Relaxed structures from a DFT study of these cases:
- tricarbonyl(trimethylenemethane)ruthenium adsorbed on a full inhibitor layer of butanal (bound by butanal → C4H7O* + ½ H2; 5.6 per nm²) on bare TiN(100)
- the reaction Ru(tmm)(CO)3 → Ru(tmm)(CO)2* + CO* (Ru(tmm)(CO)3 = tricarbonyl(trimethylenemethane)ruthenium) at a full inhibitor layer of butanal (bound by butanal → C4H7O* + ½ H2; 5.6 per nm²) on bare TiN(100)
- the reaction [C4H7O]* + Ru(tmm)(CO)3 → [C4H7O]Ru(tmm)(CO)2* + CO (Ru(tmm)(CO)3 = tricarbonyl(trimethylenemethane)ruthenium) at a full inhibitor layer of butanal (bound by butanal → C4H7O* + ½ H2; 5.6 per nm²) on bare TiN(100)
- tricarbonyl(trimethylenemethane)ruthenium adsorbed on a full inhibitor layer of butanal (bound by butanal → C4H7O* + ½ H2; 5.6 per nm²), less one molecule per cell, on bare TiN(100)
- the reaction [C4H7O]* + Ru(tmm)(CO)3 → [C4H7O]Ru(tmm)(CO)2* + CO (Ru(tmm)(CO)3 = tricarbonyl(trimethylenemethane)ruthenium) at a full inhibitor layer of butanal (bound by butanal → C4H7O* + ½ H2; 5.6 per nm²), less one molecule per cell, on bare TiN(100)
- the reaction Ru(tmm)(CO)3 → Ru(tmm)(CO)2* + CO* (Ru(tmm)(CO)3 = tricarbonyl(trimethylenemethane)ruthenium) at a full inhibitor layer of butanal (bound by butanal → C4H7O* + ½ H2; 5.6 per nm²), less one molecule per cell, on bare TiN(100)

They can include metastable forms and reference structures, such as a clean host or a free molecule. Learned potentials proposed many of the starting structures, and made any amorphous part.

A slab (C40H70N80O10Ti80), relaxed in r2SCAN+rVV10 with the first 80 atoms held:
280
Lattice="13.3585 0 0 0 13.3585 0 0 0 27.5" pbc="T T F"
N 0 0 6
N 6.679 0 6
Ti 4.676 0.668 6
Ti 11.355 0.668 6
N 2.672 1.336 6
N 9.351 1.336 6
Ti 0.668 2.004 6
Ti 7.347 2.004 6
N 5.343 2.672 6
N 12.023 2.672 6
Ti 3.34 3.34 6
Ti 10.019 3.34 6
N 1.336 4.008 6
N 8.015 4.008 6
Ti 6.011 4.676 6
Ti 12.691 4.676 6
N 4.008 5.343 6
N 10.687 5.343 6
Ti 2.004 6.011 6
Ti 8.683 6.011 6
N 0 6.679 6
N 6.679 6.679 6
Ti 4.676 7.347 6
Ti 11.355 7.347 6
N 2.672 8.015 6
N 9.351 8.015 6
Ti 0.668 8.683 6
Ti 7.347 8.683 6
N 5.343 9.351 6
N 12.023 9.351 6
Ti 3.34 10.019 6
Ti 10.019 10.019 6
N 1.336 10.687 6
N 8.015 10.687 6
Ti 6.011 11.355 6
Ti 12.691 11.355 6
N 4.008 12.023 6
N 10.687 12.023 6
Ti 2.004 12.691 6
Ti 8.683 12.691 6
Ti 0 0 8.112
Ti 6.679 0 8.112
N 4.676 0.668 8.112
N 11.355 0.668 8.112
Ti 2.672 1.336 8.112
Ti 9.351 1.336 8.112
N 0.668 2.004 8.112
N 7.347 2.004 8.112
Ti 5.343 2.672 8.112
Ti 12.023 2.672 8.112
N 3.34 3.34 8.112
N 10.019 3.34 8.112
Ti 1.336 4.008 8.112
Ti 8.015 4.008 8.112
N 6.011 4.676 8.112
N 12.691 4.676 8.112
Ti 4.008 5.343 8.112
Ti 10.687 5.343 8.112
N 2.004 6.011 8.112
N 8.683 6.011 8.112
Ti 0 6.679 8.112
Ti 6.679 6.679 8.112
N 4.676 7.347 8.112
N 11.355 7.347 8.112
Ti 2.672 8.015 8.112
Ti 9.351 8.015 8.112
N 0.668 8.683 8.112
N 7.347 8.683 8.112
Ti 5.343 9.351 8.112
Ti 12.023 9.351 8.112
N 3.34 10.019 8.112
N 10.019 10.019 8.112
Ti 1.336 10.687 8.112
Ti 8.015 10.687 8.112
N 6.011 11.355 8.112
N 12.691 11.355 8.112
Ti 4.008 12.023 8.112
Ti 10.687 12.023 8.112
N 2.004 12.691 8.112
N 8.683 12.691 8.112
Ti 4.668 0.645 10.225
Ti 11.361 0.665 10.214
N 2.675 1.342 10.229
N 9.349 1.333 10.239
Ti 0.662 1.97 10.212
Ti 7.347 2.028 10.211
N 5.341 2.663 10.247
N 12.022 2.683 10.233
Ti 3.365 3.361 10.211
Ti 10.003 3.357 10.217
N 1.328 4.003 10.236
Ti 6.015 4.662 10.229
Ti 12.669 4.727 10.214
Ti 2.01 6.013 10.212
Ti 8.722 6.011 10.233
N 6.694 6.682 10.247
Ti 4.679 7.349 10.221
N 2.666 8.029 10.24
Ti 0.622 8.661 10.215
Ti 7.36 8.714 10.233
Ti 3.378 10.043 10.215
Ti 10.024 9.985 10.233
N 1.338 10.676 10.239
Ti 6.004 11.323 10.221
Ti 12.685 11.369 10.219
N 10.681 12.014 10.237
Ti 1.999 12.693 10.217
Ti 8.676 12.668 10.218
N 6.677 13.355 10.238
N 8.014 4.015 10.274
N 4.012 5.35 10.263
N 10.69 5.35 10.279
N 0 6.683 10.273
Ti 11.354 7.349 10.256
N 9.352 8.01 10.279
N 5.35 9.342 10.272
N 12.019 9.353 10.278
N 8.02 10.686 10.27
N 4.009 12.025 10.265
N -0.001 13.355 10.259
Ti 6.668 0.006 12.212
Ti 2.667 1.327 12.212
Ti 12.036 2.656 12.205
Ti 1.348 4.01 12.21
Ti 6.673 6.661 12.215
Ti 2.675 8.01 12.213
Ti 1.332 10.705 12.209
Ti 10.692 12.046 12.221
N 4.674 0.677 12.336
N 11.347 0.676 12.325
Ti 9.327 1.322 12.287
N 0.672 2.015 12.321
N 7.321 1.976 12.279
Ti 5.328 2.688 12.301
N 3.316 3.328 12.295
N 10.042 3.334 12.262
N 6.036 4.677 12.324
N 12.708 4.655 12.309
N 2.018 6.008 12.317
N 8.672 5.994 12.328
N 4.673 7.336 12.315
N 11.364 7.352 12.324
N 0.687 8.703 12.311
N 7.35 8.672 12.314
N 3.315 10.018 12.317
N 10.018 10.039 12.304
N 6.009 11.36 12.314
N 12.699 11.379 12.309
N 1.997 12.692 12.305
N 8.684 12.706 12.311
Ti 13.352 0.006 12.536
Ti 8.024 3.985 12.47
Ti 3.99 5.349 12.458
Ti 5.341 9.345 12.526
Ti 8.023 10.71 12.548
Ti 4.007 12.028 12.527
Ti 10.704 5.323 12.584
Ti 0.024 6.678 12.553
Ti 9.351 8.022 12.569
Ti 12.035 9.373 12.571
O 8.216 3.486 14.345
O 0.054 0.154 14.38
O 4.133 5.104 14.356
O 10.731 5.206 14.395
O 0.104 6.694 14.373
O 9.254 8.042 14.393
O 5.214 9.195 14.361
O 12.016 9.551 14.363
O 7.941 10.869 14.379
O 3.929 12.066 14.367
C 9.096 2.553 14.655
H 10.939 0.555 14.842
C 8.891 1.218 14.838
H 10.122 2.904 14.778
H 7.879 0.822 14.86
H 3.641 2.539 14.877
C 4.94 4.196 14.873
H 4.352 7.409 14.917
C 4.657 2.882 15.067
H 6.176 11.647 15.088
H 5.93 4.559 15.174
H 7.404 8.437 15.187
H 9.762 12.656 15.189
C 0.642 0.926 15.292
C 4.677 8.388 15.282
C 10.005 0.351 15.373
C 8.425 8.143 15.435
H 2.766 10.727 15.403
C 7.171 11.303 15.381
H 1.675 0.644 15.522
H 11.882 7.284 15.515
C 3.272 11.695 15.461
H 5.523 0.995 15.622
C 12.923 6.971 15.556
C 11.779 9.988 15.602
H 12.376 2.186 15.698
C 10.762 4.903 15.695
C 0.06 1.958 15.917
C 5.536 2.043 15.948
H 6.567 2.393 15.864
H 0.321 10.783 15.88
H 10.775 9.767 15.963
H 11.733 4.56 16.058
H 8.771 5.353 16.068
C 12.709 10.605 16.339
C 9.699 4.997 16.499
H 3.8 0.014 16.558
C 4.567 8.707 16.577
C 3.245 12.439 16.573
H 1.254 6.553 16.725
C 0.213 6.871 16.722
C 8.795 7.912 16.701
C 7.553 11.275 16.665
H 0.642 3.819 16.796
C 10.251 0.564 16.866
H 9.826 7.626 16.895
H 4.905 9.689 16.9
H 8.535 10.873 16.894
H 1.81 2.524 16.983
C 0.737 2.743 16.993
H 10.447 1.62 17.069
H 3.666 6.86 17.108
H 11.118 13.351 17.197
C 5.09 2.142 17.411
H 5.723 12.058 17.4
H 9.387 0.262 17.457
H 4.038 1.87 17.53
H 6.902 8.383 17.525
C 3.993 7.783 17.597
H 8.491 2.814 17.69
H 2.041 8.717 17.686
H 2.04 11.112 17.704
H 5.198 3.17 17.764
H 11.839 7.343 17.845
C 7.835 7.91 17.844
C 12.541 11.035 17.759
C 6.657 11.649 17.797
C 2.474 12.11 17.804
H 12.75 12.11 17.837
C 9.685 4.616 17.94
H 10.385 11.221 17.853
H 1.624 12.802 17.889
H 7.549 4.26 18.04
C 12.905 7.169 18.024
H 5.681 1.491 18.058
H 7.575 6.87 18.095
H 10.615 4.103 18.204
H 7.479 0.229 18.341
C 8.479 3.736 18.276
H 4.773 7.492 18.314
H 10.994 9.643 18.348
H 6.379 10.735 18.344
C 0.163 2.432 18.378
H 12.447 2.63 18.409
H 13.299 8.101 18.449
C 2.837 8.417 18.371
H 13.333 10.563 18.357
C 11.194 10.716 18.381
H 0.306 1.377 18.623
H 9.645 5.518 18.567
H 12.639 5.121 18.687
C 7.274 12.619 18.802
H 3.174 9.305 18.909
H 8.591 9.635 18.934
C 13.08 6.05 19.049
H 2.415 7.723 19.101
C 8.372 8.58 19.107
H 4.1 11.46 19.097
C 3.299 12.202 19.087
H 0.64 3.036 19.153
H 0.781 5.858 19.239
H 8.219 12.234 19.194
H 3.765 13.186 19.183
H 8.458 3.471 19.334
H 9.298 8.103 19.439
H 11.161 11.034 19.425
H 6.603 12.784 19.649
H 7.65 8.513 19.924
H 12.608 6.303 20
H 2.672 12.039 19.966

A slab (C47H76N80O13RuTi80), relaxed in r2SCAN+rVV10 with the first 80 atoms held:
297
Lattice="13.3585 0 0 0 13.3585 0 0 0 30" pbc="T T F"
N 0 0 6
N 6.679 0 6
Ti 4.676 0.668 6
Ti 11.355 0.668 6
N 2.672 1.336 6
N 9.351 1.336 6
Ti 0.668 2.004 6
Ti 7.347 2.004 6
N 5.343 2.672 6
N 12.023 2.672 6
Ti 3.34 3.34 6
Ti 10.019 3.34 6
N 1.336 4.008 6
N 8.015 4.008 6
Ti 6.011 4.676 6
Ti 12.691 4.676 6
N 4.008 5.343 6
N 10.687 5.343 6
Ti 2.004 6.011 6
Ti 8.683 6.011 6
N 0 6.679 6
N 6.679 6.679 6
Ti 4.676 7.347 6
Ti 11.355 7.347 6
N 2.672 8.015 6
N 9.351 8.015 6
Ti 0.668 8.683 6
Ti 7.347 8.683 6
N 5.343 9.351 6
N 12.023 9.351 6
Ti 3.34 10.019 6
Ti 10.019 10.019 6
N 1.336 10.687 6
N 8.015 10.687 6
Ti 6.011 11.355 6
Ti 12.691 11.355 6
N 4.008 12.023 6
N 10.687 12.023 6
Ti 2.004 12.691 6
Ti 8.683 12.691 6
Ti 0 0 8.112
Ti 6.679 0 8.112
N 4.676 0.668 8.112
N 11.355 0.668 8.112
Ti 2.672 1.336 8.112
Ti 9.351 1.336 8.112
N 0.668 2.004 8.112
N 7.347 2.004 8.112
Ti 5.343 2.672 8.112
Ti 12.023 2.672 8.112
N 3.34 3.34 8.112
N 10.019 3.34 8.112
Ti 1.336 4.008 8.112
Ti 8.015 4.008 8.112
N 6.011 4.676 8.112
N 12.691 4.676 8.112
Ti 4.008 5.343 8.112
Ti 10.687 5.343 8.112
N 2.004 6.011 8.112
N 8.683 6.011 8.112
Ti 0 6.679 8.112
Ti 6.679 6.679 8.112
N 4.676 7.347 8.112
N 11.355 7.347 8.112
Ti 2.672 8.015 8.112
Ti 9.351 8.015 8.112
N 0.668 8.683 8.112
N 7.347 8.683 8.112
Ti 5.343 9.351 8.112
Ti 12.023 9.351 8.112
N 3.34 10.019 8.112
N 10.019 10.019 8.112
Ti 1.336 10.687 8.112
Ti 8.015 10.687 8.112
N 6.011 11.355 8.112
N 12.691 11.355 8.112
Ti 4.008 12.023 8.112
Ti 10.687 12.023 8.112
N 2.004 12.691 8.112
N 8.683 12.691 8.112
Ti 4.665 0.642 10.221
Ti 11.37 0.664 10.214
N 2.674 1.34 10.225
N 9.355 1.333 10.229
Ti 0.664 1.981 10.218
Ti 7.349 2.018 10.2
N 5.338 2.663 10.231
N 12.024 2.684 10.227
Ti 3.346 3.36 10.217
Ti 10.007 3.36 10.206
N 1.327 4.006 10.244
Ti 6.019 4.671 10.235
Ti 12.682 4.726 10.223
Ti 2.004 6.013 10.245
Ti 8.71 6.024 10.24
N 6.69 6.682 10.234
Ti 4.68 7.351 10.247
Ti 0.638 8.653 10.227
Ti 3.376 10.021 10.23
Ti 10.019 9.985 10.233
N 1.342 10.672 10.24
Ti 5.999 11.316 10.225
Ti 12.692 11.37 10.216
N 10.684 12.014 10.232
Ti 2 12.691 10.214
Ti 8.678 12.673 10.211
N 6.675 13.349 10.23
N 0.004 -0.001 10.254
N 8.016 4.014 10.263
N 4.01 5.349 10.271
N 10.689 5.352 10.272
N 13.357 6.684 10.28
Ti 11.353 7.348 10.252
N 2.669 8.019 10.251
N 9.35 8.014 10.286
Ti 7.352 8.702 10.251
N 5.349 9.338 10.285
N 12.02 9.354 10.273
N 8.017 10.686 10.272
N 4.007 12.016 10.264
Ti 6.661 0.008 12.201
Ti 2.669 1.33 12.205
Ti 12.028 2.657 12.195
N 10.047 3.334 12.245
Ti 1.331 10.704 12.211
Ti 10.702 12.055 12.213
N 4.67 0.666 12.329
N 11.358 0.678 12.335
Ti 9.342 1.317 12.279
N 0.666 2.006 12.323
N 7.327 1.969 12.266
Ti 5.328 2.674 12.282
N 3.317 3.319 12.299
Ti 1.336 4.015 12.275
N 6.04 4.662 12.305
N 12.686 4.665 12.301
N 8.688 5.996 12.309
Ti 6.667 6.659 12.258
N 4.674 7.327 12.335
N 11.35 7.358 12.323
Ti 2.679 7.995 12.29
N 0.673 8.705 12.307
N 7.354 8.691 12.318
N 3.33 10.013 12.317
N 10.018 10.045 12.311
N 6.003 11.366 12.317
N 12.708 11.393 12.288
N 1.999 12.69 12.297
N 8.689 12.714 12.291
Ti 8.026 3.974 12.413
Ti 4.021 5.306 12.399
N 2.006 5.998 12.352
Ti 12.037 9.384 12.527
Ti 8.025 10.728 12.523
Ti 3.994 12.018 12.532
Ti 0.01 0.012 12.562
Ti 10.686 5.322 12.576
Ti 13.347 6.693 12.578
Ti 9.35 8.028 12.583
Ti 5.345 9.343 12.597
O 8.243 3.493 14.314
O 12.046 9.662 14.328
O 0.107 0.106 14.41
O 4.301 4.894 14.42
O 10.674 5.198 14.396
O 13.284 6.773 14.409
O 9.294 8.059 14.434
O 5.331 9.273 14.42
O 7.989 10.981 14.364
O 3.837 12.085 14.379
O 6.72 6.571 14.458
O 2.592 7.924 14.546
H 6.586 1.474 14.625
C 9.165 2.607 14.619
O 1.105 4.025 14.569
H 8.113 0.744 14.738
C 9.066 1.251 14.748
C 5.146 3.898 14.718
H 10.162 3.013 14.789
H 3.779 2.302 14.878
C 4.825 2.6 14.902
H 6.184 4.188 14.865
H 11.148 0.817 14.972
H 2.549 0.171 15.087
H 6.347 11.963 15.111
H 13.191 1.985 15.19
H 10.368 10.433 15.207
H 10.1 12.79 15.192
C 1.757 4.66 15.303
C 2.867 7.08 15.301
H 11.609 7.494 15.331
C 10.196 0.505 15.395
C 0.061 0.948 15.445
C 5.852 1.628 15.415
H 7.8 9.069 15.376
C 11.43 10.229 15.363
C 7.309 11.514 15.38
C 3.328 12.815 15.37
C 12.637 7.187 15.507
C 8.632 8.393 15.54
H 5.371 0.669 15.591
C 6.852 6.418 15.581
C 10.817 4.956 15.699
C 5.121 9.14 15.727
H 3.334 10.188 15.79
H 11.847 4.792 16.012
H 8.801 5.099 16.193
Ru 3.132 5.469 16.219
H 5.886 8.57 16.257
C 4.062 9.637 16.373
H 7.109 3.026 16.507
C 12.033 10.464 16.534
C 9.802 4.919 16.573
H 13.086 10.207 16.621
C 3.754 12.707 16.636
C 0.267 0.566 16.712
C 6.605 2.073 16.668
C 13.18 7.208 16.731
C 7.724 11.436 16.653
H 0.843 6.872 16.843
C 8.915 7.93 16.77
H 8.657 10.913 16.84
H 4.503 11.95 16.832
C 10.208 0.748 16.901
H 7.37 1.34 16.927
H 9.739 7.235 16.869
H 0.51 12.877 16.87
H 0.51 3.393 17.041
H 10.267 1.82 17.103
H 12.171 2.944 17.107
H 4.246 3.101 17.349
H 11.058 0.258 17.372
H 9.292 0.371 17.356
H 2.693 1.02 17.367
H 5.946 2.176 17.531
H 5.7 5.085 17.467
H 10.527 11.62 17.514
C 13.117 2.883 17.644
C 3.417 3.728 17.636
H 1.79 8.689 17.565
H 6.372 12.788 17.628
C 3.404 0.282 17.739
C 4.835 5.678 17.734
H 11.401 7.806 17.723
H 7.421 9.052 17.801
C 3.792 9.487 17.835
H 1.856 10.43 17.79
C 11.283 10.874 17.763
C 0.132 1.439 17.918
H 2.492 3.228 17.887
C 6.935 11.878 17.851
H 4.308 0.842 18.014
C 9.954 4.741 18.049
H 5.03 6.696 18.044
C 12.46 7.677 17.952
C 8.047 8.17 17.966
H 7.353 7.321 18.057
C 2.293 9.484 18.117
H 10.722 10.003 18.122
H 6.179 11.113 18.076
C 3.668 5.012 18.188
H 4.267 8.58 18.221
H 12.82 8.675 18.226
H 8.664 3.011 18.341
H 10.881 4.211 18.274
C 2.486 5.826 18.26
H 4.24 10.316 18.399
H 1.054 1.406 18.508
H 7.839 4.561 18.494
H 1.551 5.343 18.509
H 10.061 5.726 18.522
H 12.733 1.006 18.584
H 13.014 3.434 18.58
H 2.581 6.86 18.57
H 12.728 12.257 18.615
C 8.772 4.033 18.706
H 1.93 12.462 18.83
C 12.155 11.378 18.905
H 12.442 5.738 18.952
H 8.494 12.894 18.997
C 2.88 12.97 19.008
C 7.78 12.077 19.106
C 12.635 6.786 19.183
H 2.077 9.363 19.181
H 12.868 10.613 19.223
C 8.785 8.295 19.298
H 9.465 9.148 19.313
H 8.348 11.173 19.335
H 3.589 12.225 19.375
H 9.378 7.402 19.506
H 0.289 6.86 19.581
H 2.728 0.344 19.804
H 8.894 3.996 19.79
H 11.547 11.645 19.773
H 11.949 7.089 19.978
H 7.148 12.301 19.968
H 8.075 8.419 20.118

A slab (C46H76N80O12RuTi80), relaxed in r2SCAN+rVV10 with the first 80 atoms held:
295
Lattice="13.3585 0 0 0 13.3585 0 0 0 30" pbc="T T F"
N 0 0 6
N 6.679 0 6
Ti 4.676 0.668 6
Ti 11.355 0.668 6
N 2.672 1.336 6
N 9.351 1.336 6
Ti 0.668 2.004 6
Ti 7.347 2.004 6
N 5.343 2.672 6
N 12.023 2.672 6
Ti 3.34 3.34 6
Ti 10.019 3.34 6
N 1.336 4.008 6
N 8.015 4.008 6
Ti 6.011 4.676 6
Ti 12.691 4.676 6
N 4.008 5.343 6
N 10.687 5.343 6
Ti 2.004 6.011 6
Ti 8.683 6.011 6
N 0 6.679 6
N 6.679 6.679 6
Ti 4.676 7.347 6
Ti 11.355 7.347 6
N 2.672 8.015 6
N 9.351 8.015 6
Ti 0.668 8.683 6
Ti 7.347 8.683 6
N 5.343 9.351 6
N 12.023 9.351 6
Ti 3.34 10.019 6
Ti 10.019 10.019 6
N 1.336 10.687 6
N 8.015 10.687 6
Ti 6.011 11.355 6
Ti 12.691 11.355 6
N 4.008 12.023 6
N 10.687 12.023 6
Ti 2.004 12.691 6
Ti 8.683 12.691 6
Ti 0 0 8.112
Ti 6.679 0 8.112
N 4.676 0.668 8.112
N 11.355 0.668 8.112
Ti 2.672 1.336 8.112
Ti 9.351 1.336 8.112
N 0.668 2.004 8.112
N 7.347 2.004 8.112
Ti 5.343 2.672 8.112
Ti 12.023 2.672 8.112
N 3.34 3.34 8.112
N 10.019 3.34 8.112
Ti 1.336 4.008 8.112
Ti 8.015 4.008 8.112
N 6.011 4.676 8.112
N 12.691 4.676 8.112
Ti 4.008 5.343 8.112
Ti 10.687 5.343 8.112
N 2.004 6.011 8.112
N 8.683 6.011 8.112
Ti 0 6.679 8.112
Ti 6.679 6.679 8.112
N 4.676 7.347 8.112
N 11.355 7.347 8.112
Ti 2.672 8.015 8.112
Ti 9.351 8.015 8.112
N 0.668 8.683 8.112
N 7.347 8.683 8.112
Ti 5.343 9.351 8.112
Ti 12.023 9.351 8.112
N 3.34 10.019 8.112
N 10.019 10.019 8.112
Ti 1.336 10.687 8.112
Ti 8.015 10.687 8.112
N 6.011 11.355 8.112
N 12.691 11.355 8.112
Ti 4.008 12.023 8.112
Ti 10.687 12.023 8.112
N 2.004 12.691 8.112
N 8.683 12.691 8.112
Ti 4.668 0.648 10.225
Ti 11.37 0.663 10.214
N 2.675 1.341 10.228
N 9.355 1.33 10.23
Ti 0.666 1.983 10.221
Ti 7.351 2.02 10.203
N 5.338 2.662 10.233
N 12.025 2.683 10.229
Ti 3.346 3.362 10.222
Ti 10.006 3.358 10.208
N 1.327 4.007 10.249
Ti 6.015 4.657 10.227
Ti 12.68 4.726 10.225
Ti 2.004 6.012 10.245
Ti 8.721 6.017 10.225
N 6.688 6.682 10.245
Ti 11.356 7.35 10.249
Ti 4.665 7.358 10.234
N 2.665 8.021 10.249
Ti 0.639 8.655 10.227
Ti 7.352 8.716 10.234
Ti 3.378 10.025 10.226
Ti 10.022 9.986 10.23
N 1.341 10.675 10.24
Ti 6 11.317 10.225
Ti 12.689 11.368 10.215
N 10.683 12.014 10.233
Ti 1.999 12.693 10.213
Ti 8.676 12.667 10.216
N 6.676 13.35 10.234
N 0.003 0 10.254
N 8.017 4.013 10.264
N 4.01 5.351 10.27
N 10.691 5.352 10.274
N -0.001 6.684 10.279
N 9.35 8.013 10.278
N 5.348 9.341 10.277
N 12.021 9.354 10.272
N 8.018 10.686 10.27
N 4.008 12.02 10.263
Ti 6.665 0.005 12.205
Ti 2.671 1.332 12.209
Ti 12.029 2.656 12.198
N 10.048 3.333 12.244
Ti 6.671 6.667 12.211
Ti 1.33 10.706 12.21
Ti 10.698 12.05 12.214
N 4.674 0.672 12.33
N 11.356 0.676 12.331
Ti 9.344 1.315 12.278
N 0.667 2.006 12.331
N 7.33 1.971 12.266
Ti 5.332 2.683 12.288
N 3.321 3.326 12.308
Ti 1.34 4.017 12.283
N 6.048 4.677 12.305
N 12.685 4.664 12.31
N 8.668 5.997 12.314
N 4.683 7.331 12.335
N 11.352 7.357 12.32
Ti 2.676 8.005 12.286
N 0.671 8.71 12.302
N 7.34 8.676 12.306
N 3.329 10.019 12.31
N 10.021 10.038 12.309
N 6.009 11.365 12.316
N 12.705 11.387 12.29
N 2 12.692 12.296
N 8.686 12.704 12.304
Ti 8.03 3.98 12.428
Ti 4.022 5.321 12.398
N 2.01 6.004 12.353
Ti 9.352 8.019 12.546
Ti 12.036 9.384 12.541
Ti 8.025 10.709 12.541
Ti 3.998 12.019 12.524
Ti 0.007 0.009 12.558
Ti 10.689 5.324 12.577
Ti 13.348 6.694 12.572
Ti 5.345 9.339 12.602
O 8.271 3.48 14.316
O 0.081 0.072 14.402
O 4.331 4.962 14.408
O 10.649 5.213 14.396
O 13.287 6.778 14.4
O 9.239 8.001 14.376
O 5.316 9.3 14.41
O 12.036 9.633 14.351
O 7.993 10.872 14.38
O 3.857 12.117 14.367
O 2.545 8.014 14.53
H 6.674 1.615 14.616
C 9.185 2.584 14.616
O 1.137 4.039 14.614
H 8.122 0.725 14.726
C 9.077 1.229 14.74
C 5.203 3.991 14.719
H 10.186 2.98 14.79
H 3.848 2.392 14.894
C 4.895 2.689 14.908
H 6.231 4.322 14.867
H 2.496 0.157 15.028
H 11.156 0.77 14.969
H 6.373 11.886 15.127
H 0.032 1.945 15.238
H 10.372 10.45 15.212
H 10.085 12.755 15.176
C 1.794 4.677 15.342
C 2.82 7.146 15.257
H 7.574 7.195 15.268
H 11.562 7.38 15.316
C 3.332 12.878 15.327
C 10.197 0.468 15.385
C 5.926 1.712 15.399
C 8.482 7.788 15.446
C 11.418 10.187 15.393
C 7.332 11.43 15.394
H 5.46 0.736 15.52
C 0.087 0.879 15.467
C 12.602 7.116 15.498
C 10.826 4.887 15.677
C 5.137 9.241 15.731
H 3.321 10.23 15.718
H 11.841 4.569 15.916
Ru 3.177 5.575 16.185
H 8.881 5.263 16.327
H 5.947 8.748 16.264
C 4.059 9.742 16.344
H 7.102 3.099 16.584
C 9.872 4.926 16.615
C 12.005 10.346 16.588
C 3.803 12.874 16.58
C 0.148 0.421 16.723
C 6.662 2.107 16.678
C 13.112 7.113 16.736
C 8.779 8.245 16.668
H 13.036 10.019 16.681
C 7.768 11.386 16.661
H 9.696 8.815 16.77
H 8.697 10.858 16.842
H 4.611 12.182 16.792
H 0.211 12.701 16.838
C 10.207 0.703 16.892
H 7.475 1.408 16.87
H 0.79 6.836 16.873
H 10.355 1.766 17.1
H 12.636 3.076 17.101
H 1.031 3.054 17.197
H 5.84 5.539 17.181
H 9.26 0.398 17.338
H 2.565 1.068 17.316
H 11.009 0.146 17.369
H 4.615 3.418 17.385
C 4.941 6.06 17.495
H 1.779 8.809 17.538
H 6.016 2.096 17.556
H 10.566 11.576 17.585
C 3.413 0.469 17.653
C 0.119 2.757 17.717
C 3.748 3.974 17.701
H 5.04 7.114 17.707
H 7.226 7.242 17.717
H 11.243 7.355 17.708
H 1.794 10.563 17.659
H 6.564 12.852 17.676
H 4.238 1.174 17.805
C 3.757 9.69 17.807
C 11.281 10.788 17.825
C 12.306 7.453 17.947
C 7.91 8.079 17.872
C 7.011 11.87 17.862
C 0.083 1.26 17.958
H 7.276 8.971 17.987
H 6.167 11.193 18.049
H 2.908 3.404 18.073
H 10.979 3.927 18.145
C 10.104 4.575 18.051
C 3.906 5.316 18.126
C 2.25 9.65 18.052
H 12.457 8.505 18.213
H 10.673 9.955 18.203
H 8.67 2.956 18.297
C 2.656 6.017 18.251
H 4.256 8.842 18.286
H 4.148 10.581 18.313
H 12.528 1.011 18.515
H 2.668 7.072 18.49
H 0.896 0.977 18.634
H 8.012 4.558 18.627
H 1.8 5.461 18.614
H 10.359 5.481 18.609
H 0.072 3.306 18.66
C 8.901 3.929 18.731
H 12.821 12.074 18.688
H 2.28 12.476 18.935
H 12.66 5.556 18.964
C 12.19 11.231 18.966
H 8.697 12.615 19.03
C 3.125 13.166 18.999
H 2.013 9.586 19.117
C 7.863 11.918 19.127
C 12.663 6.626 19.181
H 9.25 6.958 19.172
C 8.668 7.878 19.182
H 12.852 10.417 19.273
H 8.283 10.933 19.345
H 3.993 12.596 19.339
H 9.361 8.703 19.367
H 0.298 6.889 19.549
H 2.902 0.552 19.766
H 9.086 3.79 19.798
H 11.601 11.527 19.837
H 11.953 6.809 19.991
H 7.976 7.83 20.025
H 7.268 12.226 19.989
